Relaxed structures from a DFT study of an O vacancy near the interface of amorphous Al2O3 on bixbyite In2O3(001)

They can include metastable forms and reference structures, such as a clean host or a free molecule. Learned potentials proposed many of the starting structures, and made any amorphous part.

A periodic cell (Al88In96O275, charge +1, net moment 1 μB), relaxed in HSE06:
459
Lattice="10.1571 10.1571 0 -10.1571 10.1571 0 0 0 26.5713" pbc="T T T"
O -0.569 3.228 0
O -3.713 3.995 0.169
O -3.736 14.128 0.201
O 1.948 14.65 0.248
O 1.951 4.499 0.275
O -6.291 9.489 0.364
O 3.871 9.495 0.358
In -7.476 7.769 0.937
In 2.681 7.789 0.94
In -2.292 2.692 1.111
In 0.077 4.966 1.068
In -2.553 7.758 1.139
In 7.606 7.76 1.129
In 0.21 9.84 1.068
In -2.285 12.84 1.117
In 0.087 15.11 1.062
In 0.207 19.99 1.065
In -4.864 10.726 1.244
In 5.289 10.744 1.24
In 2.71 12.949 1.236
In 2.708 2.79 1.254
In -4.806 5.435 1.266
In 5.347 5.43 1.271
O -0.852 1.239 2.094
O 1.185 6.43 2.148
O -3.847 9.091 2.134
O 6.313 9.104 2.118
O -0.846 11.397 2.103
O 1.193 16.579 2.136
O 4.19 14.203 2.241
O -6.154 6.794 2.329
O 4.001 6.799 2.324
O -5.974 14.215 2.299
O -8.449 9.156 2.404
O 1.712 9.171 2.414
O -1.415 4.134 2.484
O -3.361 6.342 2.526
O -1.088 8.664 2.472
O -1.407 14.289 2.472
O -3.364 16.509 2.517
O -1.088 18.819 2.47
O -6.49 11.496 2.561
O 3.663 11.502 2.554
O -3.658 11.88 2.635
O 6.496 11.894 2.626
O 1.386 3.625 2.716
O 1.374 13.782 2.682
In 2.64 5.256 3.311
In -2.334 10.274 3.325
In 7.819 10.284 3.315
In 2.65 15.396 3.314
In 0.473 7.766 3.641
In 5.518 7.791 3.639
In 0.477 17.905 3.637
In -0.202 2.671 3.66
In -4.637 7.759 3.664
In -0.178 12.828 3.677
In -5.229 12.818 3.768
In 4.913 12.839 3.765
In -7.493 10.275 3.967
In 2.659 10.317 3.988
In -2.339 15.397 4.028
In -2.366 5.223 4.062
O 1.318 1.659 4.792
O -1.046 6.803 4.804
O -6.155 8.72 4.756
O 4.004 8.717 4.761
O 6.786 9.2 4.848
O 1.344 11.856 4.839
O 6.448 13.838 4.827
O -3.703 13.861 4.803
O -1.05 16.965 4.805
O 1.741 6.349 4.887
O -3.373 9.189 4.857
O -1.418 11.431 4.865
O 8.733 11.432 4.864
O 3.66 14.289 4.913
O 1.722 16.506 4.877
O 3.671 4.116 5.012
O -3.837 6.436 5.235
O 6.324 6.477 5.204
O -8.911 9.098 5.202
O 1.248 9.108 5.202
O -0.931 4.026 5.275
O -6.069 11.491 5.285
O 4.094 11.485 5.282
O -0.969 14.19 5.263
In 2.6 2.652 6.131
In 0.126 0.472 6.206
In -2.386 2.694 6.234
In 0.153 5.59 6.214
In -7.495 7.765 6.213
In -2.408 7.777 6.208
In 2.667 7.783 6.201
In 7.759 7.792 6.202
In -4.938 9.954 6.21
In 5.229 9.965 6.208
In 0.149 10.657 6.22
In -2.395 12.848 6.211
In 2.685 12.86 6.231
In -4.897 15.129 6.157
In 5.216 15.057 6.242
In 0.153 15.735 6.225
O 1.384 4.067 7.221
O 4.059 6.319 7.25
O -6.069 6.438 7.196
O -0.986 9.129 7.172
O -3.828 11.526 7.179
O 6.341 11.511 7.186
O 1.267 14.201 7.205
O -0.986 19.269 7.18
O -6.526 9.198 7.537
O 3.639 9.161 7.547
O -1.459 16.493 7.545
O -1.03 1.725 7.633
O -3.363 4.123 7.556
O -1.423 6.362 7.552
O 1.298 6.86 7.631
O 6.398 8.742 7.618
O -3.755 8.758 7.621
O 1.709 11.43 7.584
O -8.443 11.454 7.559
O -1.059 11.901 7.631
O -3.523 14.281 7.566
O 1.317 16.968 7.643
O 4.023 13.824 7.675
In -2.403 10.321 8.398
In 7.746 10.326 8.409
In 2.678 15.402 8.438
In 2.559 5.384 8.511
In 0.499 2.702 8.769
In -5.301 7.797 8.752
In -0.239 7.81 8.774
In 4.864 7.802 8.774
In -4.53 12.824 8.823
In 0.492 12.865 8.763
In 5.566 12.866 8.78
In -0.217 17.935 8.767
In -2.396 5.252 9.092
In -7.488 10.322 9.088
In 2.669 10.322 9.11
In -2.408 15.413 9.101
O -3.749 6.834 9.833
O 6.401 6.824 9.847
O -1.037 3.673 9.864
O 1.321 8.76 9.894
O -1.443 9.224 9.933
O 8.719 9.214 9.926
O 6.788 11.452 9.937
O 4.009 11.892 9.927
O -6.151 11.952 9.857
O -1.058 13.83 9.855
O 1.322 18.926 9.879
O 1.699 4.148 9.98
O 3.62 6.427 9.988
O -3.354 11.434 9.953
O 1.7 14.291 9.977
O 3.627 16.563 9.956
O 1.268 1.372 10.339
O -3.79 4.075 10.297
O -0.974 6.442 10.326
O -6.08 9.191 10.306
O 4.08 9.169 10.318
O -3.779 14.227 10.315
O -0.976 16.597 10.323
O 1.244 11.528 10.35
In -2.38 2.721 11.28
In 0.117 4.895 11.323
In -4.914 5.615 11.28
In 5.247 5.616 11.301
In -7.479 7.836 11.302
In -2.444 7.802 11.284
In 7.722 7.804 11.286
In 2.68 7.857 11.337
In 0.113 10.012 11.309
In -4.971 10.699 11.336
In 5.189 10.704 11.333
In 2.676 12.848 11.346
In -2.359 12.879 11.304
In 0.138 15.048 11.301
In 0.118 20.165 11.3
In 2.676 2.699 11.351
O -3.873 9.15 12.226
O 6.287 9.15 12.223
O -6.031 14.208 12.162
O 4.129 14.206 12.16
O 1.232 16.598 12.343
O -0.984 1.38 12.364
O 1.227 6.443 12.356
O -0.986 11.538 12.384
O -1.418 4.126 12.635
O -3.364 6.374 12.599
O -1.07 8.783 12.628
O -8.479 9.205 12.65
O -3.747 11.981 12.628
O 6.416 11.98 12.632
O -1.399 14.293 12.636
O -3.358 16.533 12.604
O -1.062 18.94 12.627
O 1.343 3.66 12.737
O -6.133 6.885 12.674
O 4.027 6.883 12.692
O 1.67 9.213 12.666
O 1.351 13.817 12.741
O -6.533 11.472 12.814
O 3.619 11.473 12.84
In 2.726 5.281 13.391
In -2.491 10.293 13.44
In 7.67 10.296 13.43
In 2.733 15.437 13.382
In 0.379 7.762 13.799
In 0.388 17.914 13.79
In -0.172 2.73 13.916
In -4.644 7.745 13.931
In 5.518 7.751 13.94
In -5.239 12.894 13.865
In -0.158 12.896 13.923
In 4.916 12.894 13.862
In -2.295 5.314 14.152
In -2.286 15.473 14.154
In -7.596 10.221 14.279
In 2.563 10.228 14.293
O 3.804 4.235 14.804
O 3.81 14.4 14.803
O -1.25 6.989 14.855
O -3.178 8.954 14.877
O 6.988 8.958 14.874
O -1.242 17.148 14.853
O -5.989 9.058 14.972
O 4.168 9.055 14.982
O 1.057 1.409 15.065
O -3.444 3.573 15.087
O 1.054 11.568 15.076
O -3.443 13.73 15.088
O -4.051 6.142 15.245
O 6.111 6.141 15.246
O -1.484 11.282 15.201
O 8.675 11.288 15.192
O -4.353 11.402 15.2
O 5.799 11.403 15.205
O 2.145 16.438 15.248
O -0.817 4.168 15.32
O 2.15 6.279 15.254
O -0.819 14.323 15.329
O 1.101 8.904 15.433
O 1.103 19.061 15.425
Al -2.905 12.161 15.793
Al 7.249 12.161 15.79
Al -2.16 8.07 15.95
Al 8.004 8.073 15.947
Al -0.014 0.171 16.085
Al -5.375 10.292 16.082
Al -0.019 10.328 16.092
Al 4.78 10.294 16.088
O -6.817 11.317 16.232
O 3.337 11.314 16.245
Al -4.13 4.741 16.258
Al 3.053 4.92 16.285
Al -4.124 14.899 16.261
Al 3.051 15.079 16.281
O 1.595 3.861 16.412
O 1.595 14.019 16.413
Al 1.919 2.086 16.717
Al 0.049 4.766 16.715
Al 1.67 7.282 16.675
Al 1.916 12.242 16.725
Al 0.05 14.923 16.721
Al 1.669 17.44 16.671
O -1.019 9.057 16.918
O -1.015 19.218 16.915
O -5.527 14.251 17.116
O 4.627 14.251 17.115
O 0.105 6.497 17.186
O 0.104 16.655 17.187
O -2.697 4.875 17.395
O -3.094 7.601 17.36
O 7.068 7.603 17.357
O -2.693 15.033 17.398
O 0.644 1.069 17.522
O 0.64 11.225 17.528
O 2.848 6.11 17.642
O -4.585 9.897 17.583
O 5.573 9.896 17.585
O -2.856 12.218 17.559
O 7.303 12.216 17.556
O 2.848 16.269 17.639
O 1.462 8.487 18.024
O 1.464 18.647 18.019
O -0.395 3.931 18.31
O -0.393 14.089 18.316
Al -2.16 3.471 18.413
Al -2.566 6.319 18.405
Al -0.294 8.136 18.358
Al -2.158 13.629 18.418
Al -2.561 16.479 18.403
Al -0.293 18.296 18.356
O 2.456 2.772 18.459
O 2.454 12.93 18.462
Al -4.301 8.296 18.578
Al 5.858 8.295 18.578
Al -5.983 13.36 18.56
Al 4.172 13.36 18.559
Al -3.648 10.972 18.719
Al 6.51 10.971 18.718
O -6.013 7.991 18.973
O 4.145 7.989 18.974
Al 1.1 3.586 19.344
Al -7.557 8.708 19.348
Al -9.392 10.862 19.264
Al 0.763 10.857 19.268
Al 3.364 6.217 19.396
O -3.945 6.595 19.404
O 6.216 6.594 19.402
O -1.253 6.951 19.447
Al 2.602 8.707 19.35
O -5.145 11.971 19.381
O 5.011 11.972 19.378
Al 1.1 13.74 19.352
Al 3.369 16.378 19.393
O -1.251 17.113 19.447
O -3.337 9.409 19.596
O 6.824 9.409 19.594
O -0.415 9.535 19.603
O -0.412 19.696 19.599
O -3.22 3.908 19.724
O 4.294 4.565 19.656
O -3.22 14.063 19.727
O 4.294 14.725 19.653
O -7.696 10.416 19.763
O 2.461 10.415 19.763
O -2.438 11.602 20.046
O 7.719 11.603 20.043
O 0.304 2.191 20.158
O 1.887 4.872 20.249
O 0.303 12.344 20.161
O 2.12 7.32 20.306
O 1.891 15.023 20.261
O 2.117 17.476 20.3
Al -4.212 5.313 20.597
Al -4.209 15.471 20.597
Al -1.916 9.831 20.654
Al 8.244 9.835 20.652
Al -6.225 11.174 20.776
Al 3.933 11.174 20.773
Al -3.668 12.725 20.92
Al 6.49 12.727 20.917
O -5.869 6.263 21.214
O 4.292 6.26 21.214
Al -1.586 6.781 21.252
Al -1.586 16.942 21.251
Al 3.692 4.245 21.415
Al 3.686 14.403 21.412
O -7.055 12.637 21.512
O 3.1 12.636 21.508
Al -0.894 2.266 21.551
Al 1.672 6.16 21.637
Al -0.898 12.419 21.552
Al 1.672 16.321 21.637
O -2.845 5.677 21.736
O -4.624 11.388 21.739
O 5.533 11.388 21.734
O -2.844 15.836 21.736
O -2.255 8.37 21.795
O 7.902 8.374 21.793
O -6.415 9.503 21.784
O 3.744 9.499 21.779
O -4.705 14.106 21.791
O 5.449 14.106 21.787
O -0.097 6.119 21.999
O -0.976 10.69 22.013
O 9.186 10.694 22.011
O -0.097 16.277 21.994
O -2.397 2.946 22.108
O -2.399 13.1 22.114
Al -6.165 7.722 22.193
Al 3.991 7.719 22.192
O 0.149 3.389 22.494
O 0.147 13.545 22.489
O 2.495 4.675 22.688
O 2.496 14.83 22.696
Al 1.827 2.865 22.811
Al 1.825 13.014 22.805
O 2.408 7.347 22.867
O 1.5 11.131 22.949
O 2.408 17.507 22.865
O -8.654 11.14 22.956
Al -3.211 4.244 23.081
Al -3.212 14.399 23.084
Al -7.21 10.166 23.211
Al 2.945 10.159 23.206
Al -3.211 8.306 23.336
Al 6.944 8.311 23.331
Al 0.015 0.091 23.401
Al -0.184 4.956 23.396
Al 0.013 10.241 23.4
Al -0.184 15.113 23.389
O -4.928 7.736 23.484
O 5.229 7.735 23.484
Al -4.422 11.358 23.482
Al 5.733 11.359 23.477
O 0.126 8.582 23.963
O -3.253 10.031 23.981
O 6.903 10.035 23.977
O 0.127 18.744 23.959
O -6.039 11.087 24.139
O 4.115 11.086 24.129
O -1.712 4.694 24.163
O -4.021 5.393 24.18
O -3.99 12.895 24.182
O 6.168 12.896 24.172
O -1.712 14.855 24.159
O -4.022 15.548 24.184
O -2.199 7.407 24.441
O -2.2 17.572 24.434
Al 1.769 7.708 24.539
Al 1.771 17.867 24.539
O 1.648 3.163 24.597
O 0.868 5.878 24.566
O 1.646 13.308 24.587
O 0.869 16.035 24.555
O -7.65 9.36 24.663
O 2.509 9.356 24.661
O -0.66 1.064 24.784
O -0.661 11.214 24.783
Al -5.319 6.36 24.893
Al 4.838 6.358 24.897
Al 2.325 15.015 25.133
Al 2.325 4.867 25.159
Al -2.65 5.832 25.239
Al -2.645 16 25.229
O 4.107 4.594 25.307
O 4.107 14.753 25.292
Al -0.694 7.793 25.399
Al -2.226 10.51 25.375
Al 7.93 10.516 25.37
Al -0.692 17.954 25.393
O 3.146 6.822 25.466
O 3.149 16.985 25.463
Al 0.471 2.262 25.579
Al 0.47 12.414 25.573
Al -4.897 13.43 25.586
Al 5.265 13.439 25.575
Al 3.23 10.641 25.75
Al -6.929 10.639 25.759
O -4.123 6.726 26.296
O 6.035 6.721 26.297
O 0.887 8.087 26.337
O -1.534 9.157 26.32
O 8.623 9.162 26.314
O 0.886 18.243 26.331
O 4.217 12.174 26.436
O -1.358 6.355 26.541
O -8.568 11.34 26.541
O -3.204 11.314 26.532
O 1.591 11.337 26.534
O 6.953 11.323 26.525
O -5.947 12.172 26.451
O -1.358 16.514 26.531
O -0.576 13.378 26.559

A periodic cell (Al88In96O275), relaxed in HSE06:
459
Lattice="10.1571 10.1571 0 -10.1571 10.1571 0 0 0 26.5713" pbc="T T T"
O -0.569 3.227 0
O -3.707 3.994 0.172
O -3.72 14.142 0.182
O 1.952 4.494 0.263
O 1.952 14.647 0.253
O -6.283 9.488 0.358
O 3.876 9.49 0.36
In -7.473 7.777 0.948
In 2.684 7.781 0.954
In -2.282 2.691 1.126
In 0.091 4.952 1.091
In -2.54 7.756 1.149
In 7.616 7.764 1.14
In 0.217 9.837 1.077
In -2.281 12.843 1.117
In 0.092 15.11 1.073
In 0.215 19.997 1.075
In 2.718 2.793 1.248
In -4.861 10.728 1.246
In 5.294 10.738 1.249
In 2.716 12.948 1.243
In -4.796 5.436 1.273
In 5.36 5.435 1.276
O -0.837 1.245 2.105
O -3.839 9.091 2.13
O 6.319 9.102 2.127
O -0.839 11.398 2.098
O 1.2 16.586 2.137
O 1.201 6.429 2.151
O 4.197 14.202 2.243
O -6.146 6.793 2.328
O 4.012 6.798 2.33
O -5.965 14.211 2.27
O -8.438 9.168 2.409
O 1.719 9.169 2.418
O -1.407 4.131 2.493
O -3.353 6.341 2.53
O -1.076 8.663 2.476
O -6.488 11.501 2.549
O -1.404 14.292 2.47
O -3.352 16.51 2.519
O -1.078 18.825 2.471
O 3.668 11.499 2.556
O -3.651 11.881 2.625
O 6.502 11.892 2.631
O 1.384 3.633 2.697
O 1.379 13.787 2.683
In 2.658 5.247 3.331
In -2.327 10.278 3.328
In 7.831 10.288 3.327
In 2.655 15.401 3.319
In 0.487 17.916 3.645
In -0.168 2.675 3.693
In -4.629 7.763 3.67
In 0.484 7.759 3.654
In 5.526 7.782 3.656
In -0.172 12.829 3.682
In -5.224 12.829 3.765
In 4.918 12.839 3.77
In -7.487 10.304 3.986
In 2.667 10.313 3.998
In -2.338 15.394 4.04
In -2.357 5.224 4.071
O 1.365 1.703 4.846
O -1.039 6.803 4.811
O -6.149 8.719 4.756
O 4.009 8.721 4.764
O -3.359 9.181 4.85
O 1.353 11.855 4.838
O 6.45 13.837 4.83
O -3.691 13.855 4.791
O -1.044 16.971 4.801
O 1.74 6.352 4.891
O 6.793 9.202 4.851
O -1.404 11.431 4.862
O 8.754 11.436 4.869
O 3.663 14.293 4.912
O 1.73 16.515 4.877
O 3.683 4.13 4.973
O -3.831 6.435 5.237
O 6.33 6.466 5.213
O -8.904 9.113 5.2
O 1.256 9.107 5.211
O -0.936 4.031 5.275
O -6.043 11.478 5.261
O 4.1 11.49 5.282
O -0.945 14.194 5.253
In 0.153 0.494 6.223
In -2.38 2.698 6.237
In 0.165 5.582 6.233
In -7.487 7.777 6.216
In -2.398 7.78 6.215
In 2.673 7.775 6.218
In 7.763 7.792 6.207
In -4.922 9.956 6.209
In 5.231 9.967 6.212
In 0.154 10.654 6.227
In -7.446 12.819 6.241
In -2.379 12.856 6.218
In 2.688 12.863 6.232
In -4.892 15.098 6.19
In 5.22 15.06 6.245
In 0.159 15.744 6.225
O -3.81 11.523 7.149
O 1.345 4.053 7.226
O -6.064 6.439 7.199
O 4.082 6.364 7.227
O -0.981 9.129 7.178
O 6.341 11.518 7.184
O 1.272 14.208 7.205
O -0.977 19.282 7.177
O -6.52 9.204 7.54
O 3.642 9.182 7.548
O -3.413 14.301 7.531
O -1.435 16.517 7.547
O -1.037 1.733 7.639
O -3.361 4.127 7.559
O -1.42 6.363 7.557
O -3.751 8.753 7.622
O 6.404 8.751 7.617
O -8.45 11.434 7.591
O 1.718 11.438 7.585
O -1.04 11.895 7.632
O 1.329 16.975 7.643
O 1.326 6.831 7.653
O 4.025 13.825 7.674
In -2.421 10.348 8.401
In 7.751 10.33 8.405
In 2.679 15.404 8.437
In 2.637 5.301 8.482
In -4.687 12.892 8.723
In 0.495 2.704 8.777
In -5.3 7.797 8.752
In -0.226 7.805 8.768
In 4.862 7.803 8.765
In 0.493 12.868 8.763
In 5.57 12.867 8.779
In -0.215 17.94 8.763
In -2.393 5.254 9.095
In -7.493 10.314 9.11
In 2.671 10.326 9.111
In -2.407 15.41 9.087
O -3.75 6.829 9.834
O 6.404 6.834 9.838
O -1.047 3.677 9.87
O 1.316 8.77 9.893
O -1.452 9.236 9.929
O 8.715 9.214 9.927
O -3.419 11.479 9.903
O 6.789 11.451 9.938
O -6.19 11.9 9.931
O 4.011 11.896 9.929
O -1.056 13.83 9.857
O 1.317 18.916 9.89
O 1.695 4.141 9.994
O 3.62 6.422 9.979
O 1.699 14.292 9.979
O 3.628 16.549 9.961
O -3.794 4.074 10.301
O -0.975 6.45 10.33
O -6.08 9.159 10.312
O 4.078 9.169 10.318
O -3.809 14.236 10.278
O -0.978 16.595 10.323
O 1.23 1.37 10.357
O 1.247 11.529 10.352
In -2.382 2.722 11.282
In 0.121 4.897 11.315
In -4.916 5.614 11.279
In 5.238 5.609 11.281
In -7.482 7.826 11.303
In -2.447 7.808 11.275
In 2.675 7.847 11.321
In 7.715 7.8 11.276
In 0.105 10.015 11.301
In -4.974 10.706 11.312
In 5.189 10.703 11.326
In 2.674 12.849 11.344
In -2.405 12.882 11.258
In 0.125 15.041 11.299
In 0.106 20.161 11.303
In 2.658 2.687 11.366
O 6.283 9.15 12.224
O -3.88 9.155 12.219
O -6.037 14.205 12.171
O 4.126 14.204 12.165
O 1.225 16.589 12.347
O -0.995 1.379 12.38
O 1.224 6.442 12.356
O -1.005 11.54 12.363
O -1.418 4.13 12.637
O -3.368 6.38 12.6
O -1.075 8.786 12.627
O -3.754 11.98 12.624
O 6.41 11.979 12.633
O -1.42 14.282 12.626
O -3.368 16.532 12.598
O -1.073 18.935 12.628
O -6.138 6.879 12.681
O 4.02 6.883 12.687
O -8.488 9.196 12.657
O 1.665 9.21 12.662
O 1.344 13.813 12.742
O 1.339 3.663 12.755
O -6.548 11.471 12.847
O 3.615 11.472 12.842
In 2.727 5.281 13.389
In -2.5 10.3 13.425
In 7.664 10.293 13.43
In 2.726 15.431 13.382
In 0.374 7.765 13.789
In 0.381 17.912 13.786
In -0.177 2.731 13.919
In 5.514 7.749 13.927
In -4.647 7.75 13.925
In -5.248 12.893 13.859
In -0.179 12.889 13.903
In 4.912 12.894 13.858
In -2.296 5.319 14.148
In -2.294 15.471 14.142
In -7.6 10.218 14.281
In 2.56 10.225 14.284
O 3.814 4.25 14.812
O 3.808 14.4 14.808
O -1.251 6.991 14.857
O -3.181 8.96 14.872
O 6.979 8.958 14.876
O -1.248 17.144 14.853
O -5.995 9.053 14.982
O 4.162 9.052 14.983
O 1.051 1.406 15.074
O -3.447 3.573 15.088
O 1.049 11.567 15.07
O -3.448 13.73 15.086
O -4.051 6.145 15.246
O 6.112 6.148 15.247
O -1.489 11.283 15.195
O 8.669 11.284 15.202
O -4.363 11.404 15.206
O 5.793 11.404 15.208
O 2.138 16.433 15.25
O -0.822 4.168 15.326
O 2.142 6.277 15.256
O -0.823 14.321 15.32
O 1.097 8.9 15.433
O 1.098 19.054 15.432
Al -2.912 12.161 15.788
Al 7.245 12.16 15.79
Al -2.165 8.074 15.944
Al 7.995 8.068 15.944
Al -0.022 0.17 16.088
Al -5.382 10.293 16.086
Al -0.023 10.33 16.084
Al 4.775 10.291 16.086
O 3.332 11.312 16.246
Al -4.135 4.742 16.254
Al 3.048 4.925 16.286
O -6.823 11.313 16.252
Al -4.136 14.9 16.251
Al 3.046 15.081 16.281
O 1.593 3.861 16.417
O 1.591 14.019 16.415
Al 1.913 2.082 16.72
Al 0.048 4.769 16.715
Al 1.664 7.29 16.668
Al 1.91 12.242 16.716
Al 0.045 14.924 16.711
Al 1.661 17.445 16.665
O -1.024 9.061 16.915
O -1.022 19.214 16.916
O -5.531 14.253 17.122
O 4.624 14.253 17.118
O 0.101 6.5 17.189
O 0.099 16.655 17.187
O -2.703 4.878 17.396
O -3.095 7.605 17.358
O 7.062 7.604 17.359
O -2.703 15.034 17.394
O 0.636 1.067 17.527
O 0.635 11.226 17.524
O 2.843 6.113 17.643
O -4.587 9.896 17.585
O 5.567 9.896 17.586
O -2.858 12.216 17.557
O 7.297 12.217 17.559
O 2.843 16.271 17.638
O 1.46 8.49 18.024
O 1.459 18.645 18.023
O -0.399 3.934 18.311
O -0.4 14.09 18.309
Al -2.165 3.475 18.41
Al -2.566 6.323 18.401
Al -0.298 8.138 18.353
Al -2.165 13.631 18.409
Al -2.567 16.478 18.401
Al -0.298 18.294 18.355
O 2.451 2.77 18.464
O 2.45 12.928 18.461
Al -4.304 8.296 18.577
Al 5.854 8.295 18.578
Al -5.988 13.357 18.56
Al 4.167 13.358 18.558
Al -3.65 10.97 18.718
Al 6.506 10.971 18.718
O -6.015 7.988 18.974
O 4.142 7.989 18.977
Al 1.095 3.586 19.344
Al -7.558 8.707 19.348
Al 2.599 8.707 19.35
Al -9.395 10.859 19.267
Al 0.762 10.859 19.264
Al 1.094 13.744 19.341
Al 3.357 6.215 19.396
O -3.944 6.595 19.403
O 6.212 6.593 19.403
O -1.255 6.955 19.447
O -5.147 11.97 19.382
O 5.008 11.971 19.381
Al 3.356 16.372 19.393
O -1.256 17.11 19.447
O -3.338 9.408 19.597
O 6.819 9.408 19.596
O -0.417 9.537 19.6
O -0.417 19.693 19.601
O -3.222 3.906 19.725
O 4.29 4.563 19.658
O -3.222 14.062 19.724
O 4.289 14.721 19.656
O -7.698 10.414 19.765
O 2.459 10.416 19.764
O -2.44 11.599 20.046
O 7.716 11.6 20.046
O 0.301 2.19 20.158
O 1.882 4.876 20.245
O 0.301 12.347 20.157
O 1.882 15.033 20.244
O 2.117 7.322 20.307
O 2.117 17.478 20.305
Al -4.211 5.314 20.596
Al -4.211 15.469 20.596
Al -1.916 9.832 20.654
Al 8.241 9.833 20.654
Al -6.224 11.173 20.777
Al 3.932 11.174 20.775
Al -3.668 12.724 20.919
Al 6.489 12.726 20.918
O -5.868 6.26 21.215
O 4.29 6.26 21.215
Al -1.586 6.782 21.251
Al -1.588 16.94 21.251
Al 3.693 4.244 21.416
Al 3.693 14.402 21.414
O -7.055 12.637 21.511
O 3.102 12.637 21.509
Al -0.896 2.264 21.552
Al 1.671 6.161 21.638
Al -0.897 12.42 21.55
Al 1.671 16.319 21.637
O -2.843 5.677 21.734
O -4.623 11.387 21.739
O 5.533 11.389 21.738
O -2.844 15.834 21.733
O -2.254 8.371 21.796
O 7.901 8.372 21.794
O -6.413 9.501 21.782
O 3.744 9.5 21.78
O -4.705 14.105 21.79
O 5.452 14.106 21.789
O -0.098 6.119 21.997
O -0.973 10.691 22.012
O 9.184 10.693 22.012
O -0.098 16.276 21.996
O -2.397 2.945 22.109
O -2.398 13.101 22.11
Al -6.165 7.719 22.194
Al 3.992 7.719 22.193
O 0.148 3.39 22.49
O 0.147 13.545 22.49
O 2.492 4.675 22.682
O 2.492 14.832 22.682
Al 1.825 2.863 22.808
Al 1.825 13.017 22.804
O 2.409 7.349 22.867
O 1.503 11.133 22.948
O 2.409 17.506 22.866
O -8.654 11.137 22.953
Al -3.208 4.243 23.084
Al -3.21 14.399 23.084
Al -7.21 10.163 23.21
Al 2.947 10.161 23.209
Al -3.208 8.305 23.339
Al 6.946 8.311 23.336
Al 0.015 0.09 23.403
Al -0.183 4.956 23.396
Al 0.016 10.243 23.402
Al -0.183 15.113 23.393
O -4.925 7.736 23.483
O 5.23 7.738 23.483
Al -4.419 11.357 23.483
Al 5.736 11.359 23.481
O 0.129 8.584 23.964
O -3.248 10.031 23.98
O 6.907 10.036 23.98
O 0.128 18.744 23.96
O -6.037 11.086 24.133
O 4.119 11.086 24.131
O -1.71 4.693 24.163
O -4.016 5.395 24.179
O -3.988 12.897 24.175
O 6.171 12.897 24.174
O -1.712 14.854 24.16
O -4.019 15.552 24.178
O -2.194 7.406 24.441
O -2.197 17.57 24.436
Al 1.773 7.709 24.544
Al 1.773 17.866 24.544
O 1.645 3.164 24.59
O 0.871 5.88 24.559
O 1.651 13.313 24.585
O 0.873 16.032 24.555
O -7.645 9.357 24.661
O 2.514 9.356 24.662
O -0.659 1.066 24.782
O -0.657 11.217 24.782
Al -5.316 6.355 24.897
Al 4.839 6.354 24.897
Al 2.33 15.02 25.144
Al 2.327 4.868 25.153
Al -2.646 5.831 25.245
Al -2.647 15.997 25.237
O 4.108 4.59 25.29
O 4.112 14.747 25.286
Al -0.69 7.793 25.402
Al -2.22 10.511 25.377
Al 7.935 10.519 25.376
Al -0.691 17.955 25.398
O 3.148 6.818 25.464
O 3.151 16.977 25.462
Al 0.474 2.264 25.58
Al 0.477 12.416 25.576
Al -4.892 13.433 25.583
Al 5.271 13.435 25.583
Al -6.924 10.64 25.757
Al 3.235 10.639 25.756
O -4.119 6.721 26.296
O 6.036 6.721 26.293
O 0.894 8.087 26.337
O -1.529 9.159 26.321
O 8.628 9.165 26.317
O 0.893 18.242 26.33
O -5.939 12.172 26.44
O 4.223 12.171 26.44
O -1.352 6.355 26.542
O -8.562 11.339 26.533
O -3.202 11.321 26.525
O 1.598 11.338 26.533
O 6.957 11.327 26.53
O -1.355 16.517 26.534
O -0.57 13.382 26.557
